Relaxed structures from a DFT study of an adatom of Br on free-standing monolayer 2H-WS2

They can include metastable forms and reference structures, such as a clean host or a free molecule. Learned potentials proposed many of the starting structures, and made any amorphous part.

A slab (BrS72W36, charge +2, net moment 1 μB), relaxed in r2SCAN+rVV10:
109
Lattice="19.0199 0 0 -9.5099 16.4717 0 0 0 19" pbc="T T F"
S -0.002 1.829 6.926
S 3.178 1.831 6.895
S 6.345 1.829 6.895
S 9.508 1.829 6.892
S 12.677 1.833 6.894
S 15.843 1.828 6.896
S -1.588 4.584 6.898
S 1.59 4.582 6.896
S 4.752 4.574 6.895
S 7.925 4.579 6.891
S 11.098 4.575 6.891
S 14.264 4.573 6.899
S -3.169 7.321 6.894
S -0.003 7.319 6.897
S 3.171 7.325 6.895
S 6.343 7.318 6.891
S 9.507 7.319 6.89
S 12.68 7.322 6.892
S -4.759 10.063 6.892
S -1.585 10.068 6.893
S 1.588 10.064 6.892
S 4.753 10.064 6.891
S 7.926 10.068 6.89
S 11.097 10.064 6.891
S -6.339 12.811 6.892
S -3.168 12.809 6.893
S -0.003 12.809 6.892
S 3.17 12.814 6.892
S 6.341 12.807 6.893
S 9.507 12.811 6.897
S -7.919 15.549 6.897
S -4.758 15.555 6.896
S -1.585 15.56 6.892
S 1.588 15.555 6.892
S 4.753 15.555 6.898
S 7.92 15.552 6.896
W 3.173 0.003 8.463
W 12.676 0.007 8.458
W 4.765 2.742 8.461
W 11.087 2.744 8.456
W 14.261 2.74 8.462
W 1.619 2.765 8.468
W 7.928 2.753 8.455
W 17.398 2.767 8.47
W 0.004 5.491 8.464
W 3.172 5.501 8.461
W 6.337 5.488 8.456
W 9.516 5.488 8.454
W 12.678 5.497 8.457
W 15.843 5.497 8.463
W -4.752 8.233 8.456
W -1.587 8.242 8.458
W 1.581 8.235 8.458
W 4.764 8.233 8.455
W 7.926 8.242 8.454
W 11.088 8.231 8.454
W -6.34 10.985 8.455
W -3.178 10.976 8.455
W 0.007 10.977 8.455
W 3.171 10.988 8.455
W 6.335 10.975 8.455
W 9.515 10.975 8.456
W -4.75 13.721 8.457
W -1.585 13.734 8.455
W 1.579 13.722 8.455
W 4.76 13.719 8.457
W 7.918 13.725 8.461
W 11.097 13.717 8.461
W 9.511 16.428 8.469
W -3.173 16.468 8.457
W 0.006 16.468 8.455
W 6.336 16.469 8.464
S -0.001 1.829 9.914
S 3.192 1.829 10.029
S 6.351 1.828 10.02
S 9.507 1.829 10.018
S 12.67 1.832 10.023
S 15.829 1.825 10.031
S -1.593 4.597 10.029
S 1.595 4.594 10.03
S 4.759 4.577 10.023
S 7.927 4.58 10.018
S 11.095 4.575 10.019
S 14.257 4.577 10.023
S -3.172 7.328 10.023
S -0.002 7.326 10.023
S 3.174 7.331 10.02
S 6.345 7.32 10.018
S 9.507 7.319 10.017
S 12.677 7.325 10.019
S -4.759 10.064 10.019
S -1.585 10.071 10.018
S 1.588 10.066 10.019
S 4.753 10.064 10.018
S 7.925 10.066 10.019
S 11.097 10.062 10.018
S -6.334 12.806 10.022
S -3.166 12.809 10.018
S -0.003 12.809 10.017
S 3.168 12.813 10.019
S 6.337 12.801 10.022
S 9.508 12.803 10.021
S -7.91 15.538 10.028
S 7.911 15.541 10.03
S -4.751 15.551 10.022
S -1.583 15.559 10.019
S 1.585 15.554 10.019
S 4.747 15.551 10.021
Br -0.003 1.826 12.11

A slab (BrS72W36, charge +1), relaxed in r2SCAN+rVV10:
109
Lattice="19.0199 0 0 -9.5099 16.4717 0 0 0 19" pbc="T T F"
S 0.001 1.83 6.913
S 3.179 1.828 6.891
S 6.344 1.83 6.887
S 9.51 1.83 6.884
S 12.676 1.83 6.887
S 15.841 1.828 6.891
S -1.588 4.584 6.891
S 1.589 4.584 6.891
S 4.755 4.575 6.891
S 7.926 4.576 6.884
S 11.095 4.576 6.883
S 14.265 4.575 6.89
S -3.172 7.324 6.887
S 0.001 7.322 6.89
S 3.172 7.324 6.887
S 6.342 7.32 6.884
S 9.51 7.32 6.883
S 12.679 7.32 6.883
S -4.755 10.066 6.884
S -1.585 10.066 6.883
S 1.586 10.066 6.884
S 4.756 10.065 6.884
S 7.926 10.065 6.884
S 11.094 10.065 6.884
S -6.338 12.808 6.888
S -3.17 12.811 6.884
S 0 12.811 6.883
S 3.17 12.811 6.884
S 6.339 12.808 6.888
S 9.51 12.811 6.892
S -7.919 15.549 6.892
S 7.92 15.549 6.892
S -4.754 15.556 6.891
S -1.584 15.556 6.884
S 1.585 15.556 6.884
S 4.755 15.555 6.891
W 9.51 0 8.447
W 7.928 2.747 8.448
W 11.092 2.747 8.448
W 6.343 5.492 8.449
W 9.51 5.491 8.447
W 12.678 5.492 8.449
W -1.586 8.239 8.45
W 1.587 8.239 8.45
W 4.759 8.237 8.448
W 7.926 8.235 8.447
W 11.095 8.235 8.447
W 14.262 8.237 8.448
W -3.17 10.981 8.447
W 0 10.981 8.447
W 3.171 10.981 8.447
W 6.341 10.977 8.449
W 9.51 10.978 8.45
W 12.68 10.977 8.448
W -1.584 13.726 8.447
W 1.585 13.726 8.447
W 6.345 -0.001 8.45
W 12.676 -0.001 8.45
W 4.765 2.742 8.455
W 14.256 2.742 8.454
W 1.619 2.764 8.462
W 17.401 2.765 8.462
W -3.172 5.5 8.454
W 0.001 5.495 8.456
W 3.173 5.5 8.454
W -7.918 13.719 8.455
W -4.752 13.723 8.45
W 4.753 13.722 8.451
W 7.919 13.719 8.455
W 9.51 16.433 8.463
W -6.336 16.469 8.457
W 6.337 16.469 8.457
S 0 1.83 9.9
S 3.193 1.827 10.021
S 6.352 1.828 10.014
S 9.51 1.83 10.011
S 12.669 1.828 10.014
S 15.827 1.827 10.021
S -1.593 4.597 10.02
S 1.594 4.597 10.021
S 4.762 4.579 10.015
S 7.928 4.577 10.012
S 11.093 4.577 10.011
S 14.259 4.579 10.015
S -3.174 7.331 10.014
S 0 7.33 10.015
S 3.175 7.331 10.014
S 6.343 7.322 10.012
S 9.51 7.32 10.01
S 12.678 7.322 10.011
S -4.755 10.065 10.011
S -1.585 10.069 10.011
S 1.585 10.069 10.011
S 4.755 10.065 10.011
S 7.925 10.062 10.012
S 11.095 10.062 10.012
S -6.332 12.802 10.015
S -3.166 12.809 10.012
S 0 12.811 10.01
S 3.167 12.809 10.012
S 6.333 12.802 10.015
S 9.51 12.803 10.016
S -7.91 15.538 10.022
S 7.911 15.538 10.022
S -4.746 15.551 10.015
S -1.581 15.554 10.012
S 1.582 15.554 10.012
S 4.747 15.551 10.015
Br -0.002 1.833 12.117

A slab (BrS72W36, net moment 1 μB), relaxed in r2SCAN+rVV10:
109
Lattice="19.0199 0 0 -9.5099 16.4717 0 0 0 19" pbc="T T F"
S 0.002 1.834 6.645
S 3.171 1.83 6.648
S 6.341 1.831 6.648
S 9.511 1.831 6.649
S 12.681 1.83 6.649
S 15.85 1.834 6.645
S -1.584 4.577 6.649
S 1.586 4.577 6.648
S 4.756 4.576 6.648
S 7.926 4.576 6.649
S 11.096 4.576 6.649
S 14.265 4.577 6.649
S -3.169 7.321 6.649
S 0.001 7.321 6.649
S 3.171 7.321 6.649
S 6.341 7.321 6.649
S 9.511 7.321 6.649
S 12.681 7.321 6.649
S -4.754 10.066 6.649
S -1.584 10.066 6.649
S 1.585 10.066 6.649
S 4.755 10.065 6.648
S 7.926 10.066 6.649
S 11.097 10.065 6.649
S -6.338 12.811 6.649
S -3.169 12.811 6.649
S 0.001 12.811 6.649
S 3.17 12.811 6.649
S 6.338 12.809 6.645
S 9.514 12.809 6.645
S -7.92 15.555 6.645
S -4.753 15.556 6.648
S -1.584 15.557 6.649
S 1.584 15.556 6.648
S 4.752 15.556 6.645
S 7.926 15.557 6.639
W 0.008 0.004 8.205
W 3.172 -0.001 8.21
W 6.341 0 8.211
W 9.511 0 8.211
W 12.68 -0.001 8.211
W 15.844 0.004 8.206
W -1.584 2.745 8.21
W 1.585 2.747 8.21
W 4.756 2.745 8.211
W 7.926 2.745 8.211
W 11.096 2.745 8.211
W 14.266 2.747 8.211
W -3.169 5.491 8.212
W 0.001 5.491 8.211
W 3.171 5.491 8.211
W 6.341 5.491 8.211
W 9.511 5.491 8.211
W 12.68 5.491 8.211
W -4.754 8.236 8.212
W -1.584 8.236 8.212
W 1.586 8.236 8.212
W 4.756 8.236 8.211
W 7.926 8.236 8.211
W 11.096 8.236 8.211
W -6.339 10.981 8.212
W -3.169 10.981 8.212
W 0.001 10.981 8.212
W 3.17 10.981 8.211
W 6.339 10.981 8.21
W 9.512 10.981 8.211
W -7.924 13.727 8.21
W -4.754 13.727 8.211
W -1.584 13.727 8.212
W 1.585 13.727 8.212
W 4.756 13.727 8.21
W 7.926 13.719 8.206
S 7.926 15.557 9.725
S 0.002 1.832 9.773
S 3.17 1.83 9.773
S 6.341 1.831 9.774
S 9.511 1.831 9.774
S 12.681 1.83 9.773
S 15.85 1.832 9.774
S -1.584 4.575 9.774
S 1.586 4.576 9.774
S 4.756 4.575 9.774
S 7.926 4.576 9.774
S 11.096 4.575 9.774
S 14.266 4.576 9.774
S -3.169 7.321 9.775
S 0.001 7.321 9.775
S 3.171 7.321 9.774
S 6.341 7.321 9.774
S 9.511 7.321 9.774
S 12.681 7.321 9.774
S -4.754 10.066 9.775
S -1.584 10.066 9.775
S 1.586 10.066 9.775
S 4.755 10.066 9.774
S 7.926 10.067 9.773
S 11.096 10.066 9.774
S -6.339 12.812 9.774
S -3.169 12.811 9.775
S 0.001 12.811 9.775
S 3.171 12.812 9.774
S 6.34 12.81 9.774
S 9.512 12.81 9.774
S -7.922 15.557 9.773
S -4.753 15.557 9.774
S -1.584 15.557 9.774
S 1.585 15.557 9.774
S 4.754 15.557 9.774
Br 7.912 15.543 12.361

A slab (BrS72W36, charge +1), relaxed in HSE06:
109
Lattice="18.9535 0 0 -9.4768 16.4142 0 0 0 19" pbc="T T F"
S 0 1.824 6.945
S 3.167 1.823 6.908
S 6.321 1.824 6.9
S 9.477 1.824 6.895
S 12.633 1.824 6.9
S 15.787 1.823 6.908
S -1.582 4.567 6.909
S 1.583 4.566 6.908
S 4.738 4.559 6.904
S 7.897 4.561 6.895
S 11.057 4.561 6.895
S 14.216 4.559 6.904
S -3.16 7.298 6.9
S 0 7.295 6.904
S 3.161 7.298 6.9
S 6.319 7.295 6.895
S 9.477 7.295 6.894
S 12.635 7.294 6.895
S -4.739 10.031 6.895
S -1.579 10.031 6.896
S 1.58 10.031 6.896
S 4.739 10.031 6.895
S 7.898 10.031 6.895
S 11.056 10.031 6.895
S -6.316 12.764 6.899
S -3.159 12.766 6.896
S 0 12.767 6.895
S 3.159 12.766 6.896
S 6.316 12.764 6.9
S 9.477 12.768 6.904
S -7.893 15.496 6.908
S -4.739 15.503 6.904
S -1.579 15.503 6.896
S 1.579 15.503 6.896
S 4.739 15.502 6.904
S 7.893 15.496 6.909
W 6.322 0 8.458
W 9.477 0 8.455
W 12.632 0 8.458
W 4.748 2.734 8.464
W 7.9 2.738 8.455
W 11.053 2.737 8.455
W 14.206 2.733 8.464
W 1.616 2.757 8.478
W 17.338 2.757 8.478
W -3.161 5.481 8.464
W 0 5.476 8.468
W 3.162 5.481 8.464
W 6.321 5.473 8.457
W 9.477 5.472 8.453
W 12.634 5.473 8.457
W -4.741 8.209 8.455
W -1.581 8.211 8.458
W 1.582 8.211 8.458
W 4.741 8.209 8.455
W 7.898 8.207 8.453
W 11.056 8.207 8.453
W -6.318 10.94 8.455
W -3.159 10.943 8.454
W 0 10.943 8.454
W 3.159 10.943 8.455
W 6.318 10.94 8.455
W 9.477 10.94 8.457
W -7.89 13.671 8.464
W -4.736 13.675 8.458
W -1.579 13.678 8.454
W 1.579 13.678 8.454
W 4.736 13.675 8.458
W 7.891 13.671 8.464
W -6.314 16.412 8.468
W 6.314 16.412 8.468
W 9.477 16.372 8.479
S 0 1.824 9.924
S 3.187 1.82 10.029
S 6.331 1.822 10.018
S 9.477 1.824 10.014
S 12.623 1.822 10.018
S 15.767 1.82 10.029
S -1.59 4.586 10.029
S 1.59 4.586 10.029
S 4.747 4.565 10.019
S 7.901 4.561 10.014
S 11.053 4.561 10.014
S 14.207 4.564 10.02
S -3.164 7.307 10.018
S 0 7.307 10.019
S 3.164 7.307 10.018
S 6.321 7.297 10.014
S 9.477 7.295 10.012
S 12.633 7.297 10.014
S -4.738 10.031 10.014
S -1.579 10.035 10.015
S 1.58 10.035 10.015
S 4.739 10.031 10.014
S 7.898 10.027 10.014
S 11.057 10.027 10.014
S -6.31 12.757 10.018
S -3.155 12.765 10.014
S 0 12.767 10.012
S 3.155 12.765 10.014
S 6.31 12.756 10.018
S 9.477 12.757 10.019
S -7.879 15.48 10.029
S -4.728 15.497 10.019
S -1.576 15.5 10.014
S 1.576 15.5 10.014
S 4.729 15.497 10.019
S 7.879 15.48 10.029
Br -0.003 1.827 12.106

A slab (BrS72W36, net moment 1 μB), relaxed in HSE06:
109
Lattice="18.9535 0 0 -9.4768 16.4142 0 0 0 19" pbc="T T F"
S 0 1.824 6.615
S 3.158 1.823 6.615
S 6.318 1.823 6.614
S 9.477 1.823 6.614
S 12.636 1.823 6.615
S 15.794 1.824 6.615
S -1.58 4.559 6.615
S 1.579 4.56 6.614
S 4.738 4.559 6.614
S 7.897 4.559 6.614
S 11.056 4.559 6.614
S 14.215 4.56 6.614
S -3.159 7.295 6.614
S 0 7.295 6.614
S 3.159 7.295 6.614
S 6.318 7.295 6.614
S 9.476 7.295 6.614
S 12.636 7.295 6.614
S -4.738 10.03 6.615
S -1.58 10.031 6.615
S 1.579 10.031 6.615
S 4.738 10.03 6.615
S 7.897 10.031 6.616
S 11.057 10.03 6.615
S -6.318 12.766 6.616
S -3.159 12.766 6.614
S 0 12.766 6.615
S 3.159 12.766 6.616
S 6.317 12.765 6.616
S 9.477 12.765 6.616
S -7.896 15.501 6.615
S -4.738 15.501 6.615
S -1.58 15.502 6.614
S 1.579 15.501 6.615
S 4.737 15.501 6.615
S 7.897 15.502 6.618
W 0.006 0.003 8.175
W 3.16 -0.002 8.173
W 6.318 0 8.172
W 9.476 0 8.172
W 12.634 -0.001 8.173
W 15.788 0.003 8.176
W -1.58 2.735 8.174
W 1.579 2.737 8.173
W 4.738 2.735 8.172
W 7.897 2.735 8.172
W 11.056 2.735 8.172
W 14.215 2.737 8.173
W -3.159 5.472 8.173
W 0 5.472 8.173
W 3.159 5.471 8.172
W 6.318 5.471 8.172
W 9.477 5.471 8.172
W 12.635 5.471 8.172
W -4.738 8.207 8.173
W -1.58 8.207 8.173
W 1.579 8.207 8.173
W 4.738 8.206 8.172
W 7.897 8.207 8.173
W 11.056 8.206 8.172
W -6.318 10.942 8.173
W -3.159 10.942 8.173
W 0 10.942 8.173
W 3.158 10.942 8.173
W 6.316 10.942 8.174
W 9.478 10.942 8.174
W -7.897 13.678 8.175
W -4.738 13.678 8.173
W -1.58 13.678 8.173
W 1.579 13.678 8.173
W 4.738 13.678 8.175
W 7.897 13.67 8.176
S 0.002 1.828 9.733
S 3.159 1.824 9.731
S 6.318 1.824 9.73
S 9.476 1.824 9.73
S 12.635 1.824 9.731
S 15.793 1.828 9.733
S -1.58 4.56 9.731
S 1.58 4.561 9.731
S 4.739 4.559 9.73
S 7.897 4.559 9.73
S 11.056 4.559 9.73
S 14.214 4.561 9.731
S -3.159 7.295 9.731
S 0 7.295 9.731
S 3.159 7.295 9.731
S 6.318 7.294 9.73
S 9.477 7.294 9.731
S 12.636 7.295 9.731
S -4.738 10.03 9.731
S -1.58 10.03 9.731
S 1.579 10.03 9.731
S 4.737 10.029 9.731
S 7.897 10.03 9.731
S 11.057 10.029 9.731
S -6.317 12.766 9.732
S -3.159 12.766 9.731
S -0.001 12.766 9.731
S 3.158 12.766 9.732
S 6.314 12.762 9.734
S 9.48 12.762 9.734
S -7.892 15.501 9.734
S -4.737 15.502 9.731
S -1.58 15.502 9.731
S 1.578 15.502 9.731
S 4.733 15.501 9.734
S 7.897 15.502 9.703
Br 7.906 15.528 12.386

A slab (BrS72W36, charge -1), relaxed in r2SCAN+rVV10:
109
Lattice="19.0199 0 0 -9.5099 16.4717 0 0 0 19" pbc="T T F"
S 0.001 1.824 6.626
S 3.167 1.83 6.619
S 6.339 1.829 6.62
S 9.511 1.828 6.621
S 12.682 1.83 6.62
S 15.854 1.831 6.619
S -1.583 4.574 6.625
S 1.583 4.574 6.625
S 4.753 4.576 6.622
S 7.924 4.575 6.621
S 11.096 4.576 6.621
S 14.267 4.576 6.622
S -3.169 7.322 6.625
S 0 7.321 6.627
S 3.169 7.321 6.625
S 6.338 7.322 6.622
S 9.51 7.321 6.621
S 12.682 7.322 6.622
S -4.755 10.069 6.626
S -1.585 10.066 6.627
S 1.585 10.066 6.627
S 4.756 10.068 6.626
S 7.923 10.068 6.619
S 11.097 10.068 6.619
S -6.345 12.814 6.627
S -3.172 12.81 6.626
S 0.001 12.81 6.626
S 3.173 12.811 6.626
S 6.346 12.814 6.627
S 9.511 12.819 6.618
S -7.932 15.552 6.617
S -4.757 15.553 6.619
S -1.585 15.554 6.622
S 1.586 15.554 6.622
S 4.757 15.553 6.62
S 7.933 15.552 6.617
W 6.338 -0.001 8.182
W 12.683 -0.001 8.182
W -1.583 2.742 8.186
W 1.585 2.742 8.186
W 4.753 2.744 8.181
W 7.925 2.744 8.182
W 11.096 2.744 8.182
W 14.267 2.744 8.182
W -3.168 5.49 8.186
W 0 5.49 8.188
W 3.169 5.49 8.186
W 6.339 5.491 8.184
W 9.51 5.491 8.182
W 12.681 5.491 8.184
W -4.755 8.237 8.187
W -1.585 8.236 8.189
W 1.585 8.236 8.189
W 4.755 8.237 8.186
W 7.925 8.237 8.182
W 11.095 8.237 8.182
W -6.343 10.984 8.187
W -3.171 10.982 8.189
W 0 10.981 8.189
W 3.171 10.982 8.189
W 6.343 10.983 8.186
W 9.51 10.989 8.174
W -4.759 13.727 8.187
W -1.586 13.726 8.187
W 1.587 13.726 8.187
W 4.759 13.727 8.186
W 7.935 13.731 8.194
W 11.086 13.731 8.194
W -6.348 16.467 8.174
W 0 16.47 8.184
W 6.349 16.467 8.174
W 9.51 16.462 8.193
S 3.169 1.822 9.745
S 6.338 1.829 9.744
S 9.51 1.83 9.745
S 12.683 1.829 9.744
S 15.853 1.823 9.744
S -1.584 4.572 9.749
S 1.585 4.572 9.749
S 4.755 4.573 9.746
S 7.925 4.575 9.745
S 11.095 4.575 9.745
S 14.266 4.573 9.747
S -3.171 7.32 9.75
S 3.171 7.32 9.749
S 6.342 7.322 9.747
S 9.51 7.322 9.744
S 12.678 7.322 9.747
S -4.758 10.068 9.75
S 4.759 10.068 9.749
S 7.931 10.07 9.745
S 11.089 10.071 9.745
S -3.173 12.813 9.75
S 0.001 12.813 9.75
S 3.174 12.813 9.75
S -4.762 15.559 9.744
S -1.587 15.557 9.747
S 1.588 15.557 9.747
S 4.763 15.559 9.745
S 0.001 1.823 9.753
S 0 7.32 9.751
S -1.585 10.066 9.751
S 1.586 10.066 9.751
S -6.346 12.814 9.754
S 6.347 12.814 9.753
S 9.51 12.816 9.762
S -7.929 15.554 9.762
S 7.93 15.554 9.762
Br 9.503 14.642 12.383

A slab (BrS72W36, charge -1), relaxed in r2SCAN+rVV10:
109
Lattice="19.0199 0 0 -9.5099 16.4717 0 0 0 19" pbc="T T F"
S 0.001 1.827 6.557
S 3.167 1.828 6.569
S 6.339 1.829 6.57
S 9.51 1.828 6.571
S 12.682 1.829 6.569
S 15.854 1.828 6.568
S -1.584 4.573 6.567
S 1.585 4.572 6.568
S 4.754 4.574 6.569
S 7.925 4.574 6.571
S 11.096 4.575 6.57
S 14.267 4.575 6.569
S -3.169 7.32 6.57
S 0.001 7.32 6.57
S 3.17 7.32 6.57
S 6.339 7.321 6.571
S 9.51 7.321 6.571
S 12.681 7.321 6.57
S -4.755 10.067 6.57
S -1.584 10.066 6.571
S 1.585 10.066 6.571
S 4.755 10.067 6.571
S 7.925 10.067 6.57
S 11.095 10.067 6.569
S -6.342 12.813 6.569
S -3.17 12.811 6.57
S 0.001 12.811 6.571
S 3.171 12.811 6.57
S 6.343 12.813 6.569
S 9.511 12.815 6.569
S -7.927 15.558 6.557
S -4.758 15.557 6.569
S -1.585 15.556 6.571
S 1.587 15.556 6.571
S 4.759 15.557 6.568
S 7.928 15.558 6.557
W 0.001 0 8.13
W 6.338 -0.001 8.132
W 12.683 -0.001 8.131
W -1.575 2.739 8.127
W 1.577 2.739 8.128
W 4.753 2.743 8.13
W 7.924 2.743 8.132
W 11.097 2.743 8.132
W 14.268 2.744 8.129
W -3.168 5.489 8.131
W 0 5.488 8.13
W 3.169 5.488 8.132
W 6.339 5.489 8.132
W 9.51 5.49 8.132
W 12.682 5.49 8.132
W -4.754 8.236 8.132
W -1.584 8.235 8.132
W 1.585 8.235 8.133
W 4.754 8.236 8.133
W 7.925 8.237 8.132
W 11.096 8.237 8.132
W -6.341 10.983 8.132
W -3.17 10.982 8.133
W 0.001 10.981 8.133
W 3.171 10.982 8.133
W 6.341 10.983 8.132
W 9.51 10.983 8.13
W -7.925 13.737 8.129
W -4.757 13.727 8.131
W -1.585 13.726 8.133
W 1.587 13.726 8.133
W 4.758 13.727 8.131
W 7.927 13.737 8.129
W -6.35 16.467 8.129
W 0.001 16.47 8.133
W 6.351 16.467 8.127
S 0 1.817 9.703
S 3.163 1.826 9.694
S 6.336 1.829 9.694
S 9.511 1.829 9.695
S 12.685 1.829 9.693
S 15.858 1.826 9.693
S -1.582 4.569 9.693
S 1.582 4.569 9.693
S 4.753 4.572 9.694
S 7.924 4.574 9.695
S 11.097 4.574 9.694
S 14.268 4.572 9.693
S -3.169 7.319 9.694
S 0 7.318 9.694
S 3.169 7.319 9.695
S 6.34 7.32 9.695
S 9.51 7.321 9.694
S 12.681 7.321 9.694
S -4.756 10.068 9.695
S -1.585 10.066 9.695
S 1.586 10.066 9.695
S 4.757 10.068 9.695
S 7.927 10.069 9.694
S 11.094 10.069 9.694
S -6.344 12.817 9.694
S -3.172 12.812 9.695
S 0.001 12.811 9.695
S 3.173 12.813 9.695
S 6.345 12.817 9.694
S 9.511 12.82 9.694
S -7.937 15.563 9.704
S -4.762 15.557 9.694
S -1.587 15.556 9.695
S 1.588 15.556 9.695
S 4.764 15.557 9.693
S 7.937 15.564 9.703
Br 9.504 16.461 12.443

A slab (BrS72W36, charge -1), relaxed in HSE06:
109
Lattice="18.9535 0 0 -9.4768 16.4142 0 0 0 19" pbc="T T F"
S 0 1.816 6.599
S 3.155 1.823 6.592
S 6.317 1.823 6.591
S 9.477 1.822 6.591
S 12.638 1.823 6.591
S 15.799 1.823 6.592
S -1.577 4.557 6.596
S 1.578 4.557 6.596
S 4.736 4.56 6.592
S 7.896 4.56 6.591
S 11.058 4.56 6.591
S 14.218 4.56 6.592
S -3.158 7.296 6.595
S 0 7.295 6.597
S 3.158 7.296 6.595
S 6.317 7.297 6.592
S 9.477 7.297 6.591
S 12.637 7.297 6.592
S -4.739 10.034 6.596
S -1.58 10.031 6.597
S 1.58 10.031 6.597
S 4.74 10.034 6.596
S 7.896 10.035 6.592
S 11.058 10.035 6.592
S -6.324 12.77 6.6
S -3.162 12.766 6.596
S 0 12.765 6.595
S 3.162 12.766 6.596
S 6.325 12.77 6.599
S 9.477 12.776 6.593
S -7.906 15.497 6.593
S -4.741 15.499 6.592
S -1.58 15.5 6.593
S 1.581 15.5 6.593
S 4.742 15.499 6.592
S 7.906 15.497 6.593
W 6.316 -0.001 8.148
W 9.477 -0.001 8.149
W 12.638 -0.001 8.148
W 4.737 2.734 8.148
W 7.897 2.735 8.148
W 11.057 2.735 8.148
W 14.217 2.734 8.148
W 6.317 5.472 8.149
W 9.477 5.472 8.148
W 12.637 5.472 8.149
W 7.898 8.209 8.148
W 11.056 8.209 8.148
W 9.477 10.952 8.144
W -6.326 16.41 8.144
W 6.326 16.41 8.144
W -1.578 2.732 8.153
W 1.579 2.732 8.153
W -3.158 5.471 8.152
W 0 5.47 8.154
W 3.158 5.471 8.152
W -4.738 8.208 8.152
W -1.579 8.207 8.154
W 1.58 8.207 8.154
W 4.739 8.208 8.152
W -6.32 10.945 8.153
W -3.16 10.943 8.154
W 0 10.943 8.154
W 3.16 10.943 8.154
W 6.321 10.945 8.153
W -4.741 13.679 8.153
W -1.58 13.678 8.152
W 1.581 13.678 8.152
W 4.742 13.679 8.153
W 7.906 13.683 8.164
W 11.048 13.683 8.164
W 9.477 16.405 8.164
S 0 1.819 9.716
S 3.158 1.817 9.708
S 6.317 1.823 9.705
S 9.477 1.824 9.705
S 12.638 1.823 9.705
S 15.796 1.817 9.707
S -1.579 4.556 9.71
S 1.58 4.556 9.71
S 4.739 4.557 9.707
S 7.898 4.559 9.705
S 11.056 4.559 9.705
S 14.216 4.557 9.707
S -3.16 7.295 9.71
S 0 7.294 9.711
S 3.16 7.295 9.71
S 6.32 7.296 9.707
S 9.477 7.297 9.705
S 12.634 7.296 9.707
S -4.741 10.032 9.711
S -1.58 10.031 9.711
S 1.58 10.031 9.712
S 4.741 10.032 9.711
S 7.903 10.035 9.708
S 11.051 10.035 9.707
S -6.322 12.769 9.716
S -3.161 12.768 9.711
S 0 12.768 9.71
S 3.162 12.768 9.711
S 6.322 12.769 9.716
S 9.477 12.771 9.729
S -7.901 15.5 9.729
S -4.745 15.505 9.708
S -1.581 15.503 9.707
S 1.582 15.503 9.707
S 4.745 15.505 9.708
S 7.902 15.5 9.729
Br 9.473 14.592 12.409

A slab (BrS72W36, charge -1), relaxed in HSE06:
109
Lattice="18.9535 0 0 -9.4768 16.4142 0 0 0 19" pbc="T T F"
S 0.001 1.819 6.532
S 3.155 1.821 6.54
S 6.317 1.823 6.54
S 9.477 1.823 6.541
S 12.637 1.823 6.539
S 15.799 1.821 6.539
S -1.578 4.556 6.539
S 1.579 4.556 6.54
S 4.737 4.559 6.54
S 7.897 4.559 6.541
S 11.057 4.559 6.541
S 14.217 4.559 6.539
S -3.158 7.295 6.541
S 0 7.295 6.541
S 3.158 7.295 6.541
S 6.317 7.296 6.541
S 9.477 7.296 6.541
S 12.637 7.296 6.54
S -4.738 10.032 6.541
S -1.579 10.031 6.542
S 1.58 10.031 6.542
S 4.739 10.032 6.542
S 7.897 10.033 6.54
S 11.057 10.033 6.54
S -6.32 12.769 6.54
S -3.159 12.767 6.541
S 0 12.767 6.542
S 3.16 12.767 6.541
S 6.32 12.769 6.54
S 9.477 12.772 6.54
S -7.901 15.504 6.532
S -4.742 15.503 6.54
S -1.58 15.502 6.542
S 1.581 15.502 6.542
S 4.742 15.503 6.54
S 7.901 15.504 6.532
W 0 0 8.1
W 6.316 0 8.098
W 9.477 -0.001 8.099
W 12.639 0 8.098
W -1.571 2.73 8.095
W 1.572 2.73 8.096
W 4.736 2.734 8.096
W 7.896 2.735 8.098
W 11.058 2.735 8.097
W 14.218 2.734 8.095
W -3.157 5.47 8.097
W 0 5.47 8.097
W 3.158 5.469 8.098
W 6.317 5.471 8.098
W 9.477 5.471 8.098
W 12.637 5.471 8.097
W -4.737 8.208 8.098
W -1.579 8.207 8.099
W 1.579 8.207 8.099
W 4.738 8.208 8.099
W 7.897 8.209 8.097
W 11.057 8.209 8.097
W -6.319 10.945 8.097
W -3.159 10.944 8.099
W 0 10.943 8.1
W 3.159 10.944 8.099
W 6.319 10.945 8.098
W 9.477 10.946 8.095
W -7.898 13.688 8.096
W -4.74 13.679 8.098
W -1.58 13.678 8.099
W 1.581 13.678 8.099
W 4.74 13.679 8.097
W 7.899 13.689 8.096
W -6.327 16.41 8.096
W 6.327 16.41 8.096
S 0 1.811 9.667
S 3.153 1.82 9.656
S 6.314 1.823 9.655
S 9.477 1.824 9.655
S 12.64 1.824 9.654
S 15.801 1.821 9.655
S -1.577 4.553 9.655
S 1.577 4.553 9.655
S 4.736 4.556 9.655
S 7.897 4.559 9.655
S 11.058 4.559 9.654
S 14.218 4.557 9.654
S -3.158 7.293 9.655
S 0 7.292 9.656
S 3.158 7.293 9.656
S 6.318 7.295 9.655
S 9.477 7.296 9.654
S 12.636 7.295 9.655
S -4.74 10.032 9.656
S -1.58 10.031 9.657
S 1.58 10.031 9.657
S 4.74 10.033 9.656
S 7.899 10.034 9.655
S 11.055 10.034 9.654
S -6.322 12.772 9.656
S -3.161 12.768 9.656
S 0 12.767 9.657
S 3.162 12.768 9.656
S 6.322 12.772 9.656
S 9.477 12.774 9.656
S -7.908 15.509 9.668
S -4.745 15.503 9.656
S -1.581 15.503 9.656
S 1.582 15.503 9.656
S 4.746 15.503 9.655
S 7.909 15.509 9.668
Br 9.475 16.406 12.468
